Relaxed structures from a DFT study of these cases:
- an O vacancy with added 2 H near the interface of amorphous HfO2 on amorphous In3GaZn2O8
- an O vacancy near the interface of amorphous HfO2 on amorphous In3GaZn2O8

They can include metastable forms and reference structures, such as a clean host or a free molecule. Learned potentials proposed many of the starting structures, and made any amorphous part.

A periodic cell (Ga10H2Hf40In30O159Zn20, charge +1, net moment 1 μB), relaxed in r2SCAN:
261
Lattice="11 0 0 0 11 0 0 0 26.6804" pbc="T T T"
O 5.2 3.476 0.095
In 1.754 9.286 0.249
O 4.322 5.9 0.317
Ga 0.819 4.087 0.729
O 3.559 8.397 0.739
H 4.818 0.117 0.849
O 10.468 5.4 0.909
In 9.613 1.825 0.967
O 0.428 7.782 1.108
Zn 4.92 1.761 1.156
O 7.029 5.37 1.413
Zn 6.884 7.424 1.439
O 7.071 9.751 1.392
O 8.839 7.417 1.623
In 9.726 9.353 1.81
O 0.54 2.635 1.916
O 1.937 5.068 1.935
O 0.75 10.197 1.918
Zn 5.786 4.095 2.124
In 3.661 6.566 2.127
In 4.899 9.564 2.064
In 1.803 0.975 2.172
Zn 7.227 0.435 2.332
O 9.219 0.306 2.449
In 8.859 5.261 2.371
Ga 0.731 6.449 2.4
O 3.506 2.158 2.497
O 6.371 2.244 2.456
O 9.095 3.173 2.77
O 5.388 7.634 2.784
O 3.134 10.426 3.023
Zn 3.027 3.861 3.301
O 2.106 7.334 3.294
O 4.626 5.022 3.366
O 5.783 10.756 3.637
O 10.507 5.905 3.655
In 1.562 9.232 3.767
Zn 4.241 0.891 3.916
O 10.305 9.078 3.919
Zn 7.637 2.477 3.955
In 10.962 3.416 4.002
O 0.681 1.267 4.241
O 7.907 5.631 4.268
In 9.925 0.118 4.531
In 5.783 6.544 4.646
In 9.238 7.374 4.692
O 1.837 3.972 4.778
O 7.282 8.107 4.845
O 8.002 0.716 4.929
In 6.641 9.933 5.38
O 3.472 1.366 5.55
O 7.022 3.105 5.688
O 9.777 3.658 5.661
O 3.837 6.902 5.664
O 1.86 9.272 5.81
Ga 8.072 4.651 5.885
In 2.596 5.267 6.237
In 1.521 1.162 6.257
O 6.306 5.515 6.372
O 4.745 9.706 6.379
O 10.664 0.04 6.518
O 9.886 7.939 6.57
Ga 3.375 8.442 6.565
Zn 5.476 3.584 6.895
Ga 4.24 0.406 6.952
In 7.623 1.444 6.959
Zn 0.314 9.161 7.001
O 7.502 10.366 7.224
O 5.564 1.564 7.426
O 3.806 4.237 7.518
O 8.806 5.314 7.472
O 0.993 5.543 7.473
In 10.568 3.983 7.69
O 2.704 0.293 7.925
O 0.84 2.264 7.934
Ga 9.13 7.056 7.959
O 9.071 2.328 8.092
Zn 6.345 6.066 8.184
O 2.856 8.073 8.3
In 10.293 0.571 8.574
O 6.321 4.077 8.806
O 7.519 7.565 8.754
O 0.483 9.756 8.87
Zn 1.454 6.718 8.985
In 7.02 9.686 9.11
O 10.405 7.022 9.296
Zn 5.416 1.319 9.446
Zn 2.115 1.935 9.372
In 2.619 9.794 9.537
In 4.3 4.457 9.577
O 4.966 10.382 9.594
O 7.283 1.196 9.714
O 9.047 10.027 9.746
In 8.006 3.359 9.762
O 10.039 4.242 9.81
O 5.263 6.423 9.829
O 3.974 2.437 9.893
O 2.632 5.645 10.244
Ga 10.5 8.795 10.271
O 10.43 1.201 10.525
O 1.331 8.019 10.72
O 2.304 0.452 10.755
Ga 9.793 5.907 10.792
In 6.998 7.064 11.01
In 3.744 7.206 11.086
O 1.646 2.962 11.202
O 7.994 5.259 11.169
O 6.636 9.092 11.18
In 8.528 0.566 11.264
O 9.157 7.66 11.343
In 10.598 3.033 11.597
O 3.537 9.157 11.609
Ga 5.14 10.129 11.567
O 8.488 2.693 11.776
Zn 0.755 0.382 11.86
In 3.55 1.918 11.942
O 4.048 4.076 12.089
In 2.022 4.793 12.12
O 10.797 9.691 12.09
O 5.426 0.89 12.233
O 10.861 5.244 12.192
O 5.371 6.769 12.538
In 1.335 8.347 12.802
Zn 8.05 4.218 12.905
In 9.12 8.796 13.112
O 8.06 10.698 13.05
O 10.803 1.508 13.161
O 2.562 6.589 13.221
Ga 4.98 5.105 13.256
O 2.596 0.993 13.58
O 5.197 9.856 13.687
O 6.393 4.096 13.79
O 10.7 7.511 13.897
O 1.218 3.931 13.971
Zn 5.855 8.045 13.984
O 7.707 7.692 14.067
Hf 6.354 0.419 14.215
Zn 3.371 10.366 14.341
O 9.19 4.606 14.42
Hf 10.971 5.595 14.391
Zn 9.762 0.721 14.678
Hf 1.168 2.033 14.692
O 2.227 8.77 14.701
O 4.313 5.291 14.998
O 5.188 1.929 15.085
Hf 3.134 6.975 15.347
O 8.07 0.42 15.403
O 0.466 10.946 15.385
Zn 8.282 6.707 15.559
O 10.415 2.427 15.674
O 4.885 7.975 15.676
Hf 5.812 3.889 15.757
O 1.483 5.911 15.86
O 2.454 2.383 16.228
O 5.846 10.77 16.19
O 9.99 5.955 16.276
O 3.101 10.725 16.299
O 7.474 2.793 16.374
Hf 9.236 3.866 16.43
O 6.955 5.437 16.377
Hf 1.35 9.734 16.651
Hf 4.33 1.212 16.84
O 7.628 7.939 17.046
Hf 5.803 8.938 17.2
Hf 7.777 0.907 17.319
O 4.661 3.407 17.344
O 2.514 7.822 17.315
O 10.797 8.287 17.379
O 0.119 4.107 17.604
Hf 0.634 6.417 17.671
O 9.475 10.67 17.661
Hf 1.996 3.311 17.91
O 8.605 4.627 18.233
O 5.935 1.281 18.323
O 9.22 2.059 18.266
Hf 7.06 6.012 18.34
Hf 9.03 8.795 18.326
O 5.293 7.379 18.422
O 4.48 9.897 18.534
O 7.218 10.024 18.524
O 1.277 10.648 18.477
O 3.347 1.887 18.672
O 2.183 5.172 18.732
O 0.872 2.116 19.116
Hf 10.468 0.545 19.23
Hf 3.569 8.131 19.311
Hf 5.215 3.003 19.426
Hf 10.032 3.652 19.433
O 5.967 4.815 19.359
O 10.665 5.847 19.517
O 8.345 7.164 19.475
O 1.45 7.691 19.73
O 9.972 9.464 20.022
Hf 5.91 10.719 20.035
Hf 2.492 0.644 20.057
O 6.777 2.427 20.54
Hf 1.518 5.755 20.642
O 4.5 1.043 20.716
O 9.814 1.915 20.719
O 3.607 6.612 20.678
O 2.724 9.674 20.711
O 8.708 4.459 20.763
O 5.127 9.063 20.924
O 0.637 0.155 20.999
O 0.482 3.972 21.038
O 4.241 3.71 21.13
Hf 9.29 6.315 21.121
Hf 0.702 9.055 21.172
O 7.362 10.699 21.372
O 2.284 1.906 21.679
O 0.09 6.951 21.899
Hf 7.466 3.455 22.013
O 8.017 7.59 22.049
Hf 0.313 2.124 22.068
Hf 4.383 5.497 22.212
O 6.393 5.179 22.375
O 2.254 5.612 22.546
Hf 3.917 9.111 22.542
Hf 4.122 2.174 22.597
Hf 8.247 9.507 22.584
O 1.965 8.541 22.799
O 10.249 9.384 22.8
O 4.214 0.025 23.087
O 8.832 5.362 23.099
O 6.157 2.295 23.312
O 8.874 2.577 23.297
O 4.83 7.375 23.262
O 0.569 0.669 23.723
O 4.055 4.05 23.656
O 0.403 3.241 23.803
Hf 7.228 6.591 23.763
Hf 1.326 6.866 23.797
O 7.301 8.653 24.187
O 8.584 10.874 24.251
O 3.098 1.821 24.421
Hf 9.71 4.184 24.529
Hf 7.534 1.676 24.699
Hf 10.511 10.24 24.685
O 3.709 9.21 24.829
O 10.921 5.896 24.904
O 5.719 5.781 24.97
O 2.807 6.311 25.035
Hf 4.046 0.171 25.136
O 6.059 0.149 25.177
O 0.586 8.495 25.236
Hf 1.148 1.897 25.269
O 7.995 3.502 25.474
O 8.379 6.287 25.497
Hf 3.803 4.475 25.596
Hf 4.505 7.456 25.58
Hf 7.36 9.811 26.009
H 4.748 1.974 26.142
O 10.854 0.549 26.209
O 10.575 3.127 26.2
O 2.155 3.539 26.236
Zn 6.885 4.864 26.254
O 9.327 9.151 26.272
Hf 10.043 7.091 26.352
O 6.161 8.185 26.425
O 2.418 0.312 26.468
O 7.975 0.958 26.623

A periodic cell (Ga10H2Hf40In30O159Zn20, charge +2), relaxed in r2SCAN:
261
Lattice="11 0 0 0 11 0 0 0 26.6804" pbc="T T T"
O 5.131 3.179 0.119
In 1.758 9.26 0.245
O 4.324 5.786 0.304
Zn 5.976 1.488 0.674
Ga 0.797 4.108 0.718
O 3.57 8.374 0.712
H 4.733 0.296 0.817
O 10.437 5.418 0.893
In 9.594 1.839 0.979
O 0.393 7.791 1.114
O 6.929 9.863 1.324
O 6.983 5.296 1.415
Zn 6.847 7.394 1.446
H 3.729 2.522 1.525
O 8.792 7.428 1.65
In 9.811 9.312 1.819
O 0.494 2.663 1.924
O 0.806 10.175 1.938
Zn 5.669 3.98 1.994
O 1.899 5.079 1.965
In 4.863 9.602 2.033
In 3.677 6.561 2.074
In 1.722 0.993 2.286
O 9.258 0.255 2.436
O 3.369 2.346 2.416
In 8.83 5.276 2.352
Ga 0.73 6.481 2.413
O 6.176 2.101 2.637
Zn 7.325 0.193 2.722
O 9.035 3.172 2.734
O 5.374 7.642 2.77
O 3.169 10.556 3.004
O 4.623 5.003 3.322
O 2.142 7.36 3.254
Zn 2.953 4.023 3.417
Zn 4.516 1.115 3.722
O 10.521 5.87 3.652
O 5.767 10.597 3.736
In 1.678 9.254 3.815
Zn 7.62 2.506 3.929
O 10.37 9.055 3.931
In 10.909 3.468 3.985
O 0.666 1.305 4.223
O 7.917 5.619 4.249
In 9.969 0.079 4.574
In 5.78 6.505 4.611
In 9.266 7.358 4.707
O 7.296 8.052 4.849
O 8.017 0.665 4.864
O 1.797 3.874 4.904
O 3.541 1.378 5.349
In 6.641 9.832 5.486
O 7.036 3.079 5.669
O 9.76 3.663 5.66
O 3.855 6.849 5.715
Ga 8.057 4.647 5.868
O 1.909 9.134 5.853
In 1.586 1.412 6.196
In 2.6 5.245 6.324
O 6.285 5.466 6.339
O 4.756 9.667 6.447
O 10.774 0.107 6.513
O 9.886 8.019 6.559
Ga 3.424 8.378 6.65
Ga 4.24 0.426 6.788
In 7.644 1.439 6.932
Zn 5.479 3.558 6.891
Zn 0.348 9.208 6.999
O 7.576 10.372 7.235
O 5.575 1.527 7.367
O 8.794 5.388 7.418
O 3.795 4.154 7.545
O 0.962 5.605 7.468
In 10.529 4.037 7.699
O 2.716 0.393 7.782
O 0.862 2.373 7.917
Ga 9.11 7.134 7.938
O 9.078 2.328 8.079
Zn 6.428 6.042 8.148
O 2.967 8.08 8.443
In 10.345 0.596 8.566
O 7.5 7.617 8.713
O 6.356 4.042 8.768
O 0.547 9.767 8.877
Zn 1.375 6.71 9.027
In 7.047 9.734 9.136
O 10.361 7.05 9.279
Zn 5.41 1.309 9.39
Zn 2.094 2.092 9.392
In 2.671 9.978 9.433
In 4.361 4.441 9.604
O 4.926 10.394 9.585
O 7.28 1.146 9.704
O 9.098 10.044 9.737
In 8.014 3.339 9.772
O 10.016 4.269 9.8
O 5.327 6.389 9.756
O 3.997 2.437 9.89
O 2.67 5.647 10.185
Ga 10.524 8.801 10.286
O 10.45 1.252 10.506
O 2.287 0.542 10.71
In 3.739 7.368 10.672
Ga 9.766 5.936 10.792
O 1.264 7.894 10.754
In 6.974 7.079 11.05
O 6.583 9.102 11.147
O 1.647 3.03 11.178
O 7.971 5.273 11.158
In 8.571 0.58 11.264
O 9.129 7.684 11.337
In 10.608 3.073 11.629
O 3.464 9.178 11.557
Ga 5.095 10.14 11.577
O 8.489 2.702 11.772
Zn 0.766 0.395 11.852
In 3.555 1.951 11.945
O 4.049 4.098 12.058
In 2.036 4.866 12.079
O 10.82 9.7 12.074
O 5.413 0.9 12.226
O 10.854 5.266 12.17
O 5.231 6.829 12.453
In 1.35 8.344 12.802
Zn 8.077 4.251 12.904
O 8.045 10.684 13.021
O 10.785 1.505 13.146
In 9.115 8.8 13.117
Ga 4.976 5.16 13.204
O 2.275 6.498 13.427
O 2.575 0.987 13.549
O 6.395 4.158 13.745
O 5.162 9.857 13.652
O 1.204 3.909 13.925
O 10.668 7.562 13.928
Zn 5.797 8.033 13.947
O 7.654 7.656 13.991
Hf 6.346 0.409 14.192
Zn 3.354 10.374 14.349
O 9.24 4.644 14.392
Hf 0.052 5.644 14.379
Zn 9.759 0.727 14.679
Hf 1.161 2.046 14.674
O 2.228 8.774 14.719
O 5.199 1.941 15.046
O 4.323 5.31 14.961
O 8.064 0.4 15.385
Hf 3.111 6.95 15.367
O 0.461 10.952 15.375
Zn 8.29 6.714 15.5
O 10.408 2.429 15.666
Hf 5.824 3.902 15.707
O 4.87 7.978 15.662
O 1.509 5.839 15.941
O 2.456 2.397 16.206
O 5.822 10.765 16.159
O 7.49 2.797 16.331
O 6.98 5.433 16.346
O 10.008 5.978 16.263
O 3.093 10.743 16.305
Hf 9.244 3.895 16.391
Hf 1.339 9.742 16.632
Hf 4.331 1.235 16.803
O 7.628 7.941 17.015
Hf 5.8 8.936 17.177
Hf 7.783 0.918 17.296
O 4.681 3.416 17.309
O 2.511 7.819 17.331
O 10.798 8.294 17.372
O 0.102 4.099 17.606
O 9.485 10.669 17.645
Hf 0.61 6.42 17.681
Hf 1.98 3.313 17.893
O 8.602 4.619 18.214
O 5.931 1.283 18.289
O 9.211 2.043 18.273
Hf 7.062 6.007 18.309
Hf 9.024 8.799 18.304
O 5.285 7.368 18.397
O 7.221 10.03 18.501
O 1.286 10.64 18.478
O 4.487 9.875 18.551
O 3.348 1.898 18.657
O 2.18 5.154 18.753
O 0.872 2.109 19.111
Hf 10.469 0.532 19.223
O 5.969 4.816 19.347
Hf 3.545 8.113 19.255
Hf 5.212 3.004 19.384
Hf 10.025 3.637 19.413
O 10.658 5.832 19.519
O 8.342 7.161 19.453
O 1.426 7.68 19.724
Hf 2.504 0.627 20.035
O 9.975 9.452 20.015
Hf 5.933 10.73 20.023
O 6.778 2.414 20.496
Hf 1.505 5.745 20.636
O 4.505 1.032 20.708
O 9.813 1.9 20.712
O 8.713 4.464 20.747
O 3.6 6.641 20.682
O 2.743 9.646 20.702
O 0.652 0.145 20.998
O 0.471 3.956 21.043
O 5.203 9.097 20.977
O 4.243 3.688 21.107
Hf 9.288 6.324 21.1
Hf 0.706 9.043 21.166
O 7.411 10.744 21.349
O 2.293 1.886 21.687
O 0.08 6.953 21.898
Hf 0.316 2.11 22.049
Hf 7.472 3.447 21.952
O 8.01 7.604 22.034
Hf 4.378 5.468 22.168
O 6.396 5.163 22.337
O 2.254 5.587 22.533
Hf 3.935 9.074 22.516
Hf 4.114 2.164 22.584
Hf 8.229 9.517 22.564
O 1.969 8.518 22.8
O 10.224 9.409 22.813
O 4.166 0.008 23.087
O 8.828 5.378 23.089
O 8.904 2.563 23.244
O 6.178 2.27 23.271
O 4.859 7.315 23.258
O 4.071 4.033 23.626
O 0.589 0.654 23.75
Hf 7.192 6.587 23.708
O 0.434 3.221 23.798
Hf 1.35 6.839 23.791
O 7.213 8.677 24.145
O 8.543 10.871 24.302
O 3.19 1.868 24.514
Hf 9.746 4.179 24.471
Hf 7.553 1.715 24.62
Hf 10.5 10.244 24.692
O 3.76 9.15 24.794
O 10.909 5.896 24.892
O 5.73 5.703 24.963
O 2.808 6.266 25.032
Hf 4.01 0.108 25.111
O 0.552 8.493 25.25
O 6.017 0.239 25.275
Hf 1.15 1.893 25.288
O 7.992 3.551 25.376
O 8.349 6.366 25.475
Hf 4.496 7.358 25.539
Hf 3.894 4.304 25.609
Hf 7.311 9.75 25.971
O 10.775 0.585 26.226
O 10.566 3.147 26.185
Zn 6.983 4.941 26.234
O 2.156 3.526 26.279
Hf 10.027 7.091 26.321
O 9.281 9.165 26.294
O 2.352 0.242 26.356
O 6.166 8.117 26.412
O 7.831 1.175 26.677

A periodic cell (Ga10H2Hf40In30O159Zn20, charge +2), relaxed in r2SCAN:
261
Lattice="11 0 0 0 11 0 0 0 26.6804" pbc="T T T"
O 4.344 5.744 0.314
In 1.755 9.272 0.265
Ga 0.818 4.077 0.732
O 3.583 8.367 0.703
H 4.705 0.26 0.8
O 10.469 5.409 0.898
In 9.644 1.812 0.978
O 0.401 7.806 1.126
Zn 4.911 1.828 1.214
O 6.913 9.794 1.321
O 7.011 5.329 1.425
Zn 6.875 7.431 1.457
O 8.816 7.43 1.643
In 9.783 9.341 1.812
O 0.536 2.647 1.943
O 1.934 5.072 1.93
O 0.791 10.22 1.941
In 3.684 6.535 2.086
In 4.871 9.584 2.072
Zn 7.225 0.458 2.258
In 1.774 1.009 2.353
In 8.871 5.276 2.364
Ga 0.738 6.455 2.401
O 9.202 0.273 2.454
O 3.498 2.201 2.533
O 6.385 2.3 2.46
Zn 5.949 4.155 2.479
O 9.097 3.179 2.77
O 5.375 7.638 2.776
O 3.151 10.439 3.058
Zn 3.006 3.897 3.332
O 2.138 7.339 3.251
O 4.604 5.057 3.448
O 5.806 10.799 3.615
O 10.51 5.911 3.655
In 1.585 9.21 3.794
Zn 4.275 0.916 3.948
O 10.328 9.066 3.922
Zn 7.701 2.448 3.99
In 10.943 3.458 4.026
O 7.881 5.637 4.25
O 0.657 1.284 4.273
In 9.918 0.09 4.554
In 5.749 6.619 4.692
In 9.223 7.378 4.694
O 1.815 4.005 4.798
O 7.276 8.143 4.82
O 8.015 0.729 4.958
In 6.639 9.969 5.379
O 3.452 1.375 5.555
O 6.999 3.115 5.682
O 9.743 3.668 5.665
O 3.813 6.935 5.682
O 1.847 9.277 5.83
Ga 8.042 4.668 5.887
In 1.51 1.162 6.292
In 2.584 5.291 6.265
O 6.297 5.543 6.375
O 4.735 9.727 6.361
O 10.657 0.04 6.531
O 9.864 7.952 6.568
Ga 3.367 8.469 6.598
Zn 5.46 3.596 6.902
Ga 4.229 0.418 6.963
In 7.604 1.463 6.994
Zn 0.3 9.159 7.023
O 7.486 10.381 7.229
O 5.545 1.581 7.43
O 3.799 4.258 7.529
O 8.792 5.329 7.467
O 0.971 5.564 7.482
In 10.551 3.998 7.699
O 2.693 0.291 7.93
O 0.829 2.279 7.946
Ga 9.116 7.067 7.965
O 9.07 2.344 8.098
Zn 6.336 6.07 8.198
O 2.85 8.085 8.323
In 10.277 0.577 8.586
O 6.313 4.086 8.803
O 7.506 7.575 8.755
O 0.471 9.765 8.882
Zn 1.438 6.728 9.005
In 7.006 9.688 9.114
O 10.39 7.036 9.301
Zn 2.093 1.957 9.395
Zn 5.404 1.327 9.46
In 4.293 4.464 9.593
In 2.603 9.804 9.557
O 4.957 10.391 9.592
O 7.276 1.216 9.7
O 9.032 10.038 9.749
In 7.996 3.377 9.771
O 10.03 4.257 9.816
O 5.256 6.426 9.839
O 3.961 2.445 9.896
O 2.622 5.655 10.251
Ga 10.485 8.805 10.284
O 10.419 1.21 10.533
O 1.314 8.025 10.731
O 2.292 0.466 10.764
Ga 9.784 5.92 10.801
In 6.989 7.072 11.021
In 3.738 7.215 11.092
O 1.635 2.973 11.209
O 7.985 5.268 11.173
O 6.621 9.098 11.181
In 8.511 0.58 11.261
O 9.146 7.67 11.352
In 10.588 3.043 11.602
O 3.524 9.166 11.611
Ga 5.129 10.137 11.57
O 8.478 2.701 11.778
Zn 0.744 0.391 11.871
In 3.544 1.927 11.95
O 4.041 4.085 12.087
In 2.013 4.803 12.126
O 10.786 9.7 12.101
O 5.421 0.897 12.23
O 10.852 5.253 12.2
O 5.362 6.774 12.544
In 1.321 8.353 12.812
Zn 8.045 4.226 12.908
O 8.044 10.706 13.043
In 9.11 8.807 13.123
O 10.797 1.523 13.166
O 2.558 6.598 13.228
Ga 4.977 5.107 13.256
O 2.589 1 13.587
O 5.186 9.862 13.688
O 6.386 4.091 13.787
O 10.689 7.516 13.908
O 1.214 3.942 13.977
Zn 5.847 8.053 13.983
O 7.698 7.7 14.073
Hf 6.351 0.418 14.214
Zn 3.362 10.37 14.344
O 9.176 4.62 14.427
Hf 10.962 5.6 14.397
Zn 9.755 0.736 14.673
Hf 1.165 2.044 14.696
O 2.215 8.774 14.712
O 4.311 5.287 15.001
O 5.181 1.925 15.085
Hf 3.132 6.969 15.339
O 8.073 0.397 15.402
O 0.462 10.96 15.386
Zn 8.275 6.697 15.551
O 10.406 2.435 15.676
O 4.878 7.976 15.674
Hf 5.811 3.879 15.752
O 1.477 5.918 15.864
O 2.452 2.385 16.235
O 5.847 10.767 16.194
O 9.984 5.949 16.29
O 3.096 10.723 16.305
O 7.473 2.777 16.369
Hf 9.224 3.867 16.434
O 6.964 5.417 16.381
Hf 1.337 9.737 16.637
Hf 4.333 1.202 16.841
O 7.628 7.922 17.051
Hf 5.81 8.93 17.194
Hf 7.785 0.893 17.314
O 4.67 3.4 17.349
O 2.518 7.818 17.321
O 10.798 8.279 17.375
O 0.119 4.096 17.614
Hf 0.623 6.406 17.671
O 9.488 10.655 17.661
Hf 1.996 3.3 17.92
O 8.595 4.605 18.249
O 5.95 1.275 18.33
O 9.22 2.04 18.278
Hf 7.055 6.002 18.341
Hf 9.033 8.783 18.323
O 5.285 7.366 18.406
O 4.486 9.885 18.538
O 7.227 10.013 18.516
O 1.284 10.63 18.482
O 3.353 1.873 18.674
O 2.184 5.168 18.735
O 0.876 2.1 19.125
Hf 10.472 0.527 19.235
Hf 3.539 8.118 19.244
Hf 5.224 2.995 19.415
Hf 10.035 3.629 19.434
O 5.957 4.821 19.383
O 10.658 5.824 19.526
O 8.345 7.148 19.478
O 1.42 7.674 19.72
Hf 2.506 0.615 20.05
O 9.969 9.449 20.029
Hf 5.937 10.713 20.033
O 6.757 2.428 20.585
Hf 1.51 5.742 20.634
O 4.513 1.026 20.712
O 9.823 1.895 20.73
O 3.6 6.647 20.666
O 2.747 9.635 20.689
O 8.721 4.434 20.778
O 5.2 9.066 20.942
O 0.655 0.133 21.001
O 0.494 3.953 21.046
O 4.205 3.682 21.091
Hf 9.287 6.295 21.115
Hf 0.706 9.041 21.163
O 7.411 10.723 21.352
O 2.301 1.867 21.698
O 0.082 6.933 21.909
Hf 7.492 3.442 22.036
Hf 0.328 2.105 22.068
Hf 4.396 5.473 22.129
O 8.024 7.576 22.053
O 6.398 5.152 22.355
O 2.271 5.622 22.533
Hf 3.947 9.039 22.495
Hf 4.139 2.15 22.569
Hf 8.248 9.5 22.564
O 1.968 8.53 22.792
O 10.248 9.373 22.808
O 4.201 10.973 23.043
O 8.813 5.332 23.118
O 4.879 7.298 23.241
O 8.921 2.549 23.31
O 6.176 2.294 23.387
O 4.044 4.046 23.591
O 0.584 0.647 23.73
Hf 7.196 6.584 23.736
O 0.449 3.218 23.811
Hf 1.315 6.864 23.768
O 7.236 8.675 24.149
O 8.575 10.847 24.265
O 3.196 1.823 24.459
Hf 9.754 4.16 24.519
Hf 7.603 1.67 24.718
Hf 10.516 10.223 24.689
O 3.784 9.12 24.758
O 10.916 5.889 24.896
O 5.722 5.708 24.969
O 2.796 6.294 25.035
Hf 4.04 0.069 25.059
O 0.57 8.473 25.246
O 6.026 0.23 25.264
Hf 1.183 1.848 25.279
O 8.029 3.511 25.487
Hf 3.731 4.462 25.505
O 8.358 6.338 25.495
H 5.35 2.554 25.572
Hf 4.534 7.387 25.57
Hf 7.334 9.788 25.978
O 10.851 0.537 26.219
O 10.603 3.108 26.203
O 2.398 0.204 26.31
O 2.161 3.503 26.259
Zn 6.945 4.911 26.254
Hf 10.034 7.089 26.334
O 9.302 9.152 26.287
O 5.148 3.075 26.363
O 6.197 8.103 26.393
O 7.994 0.965 26.65
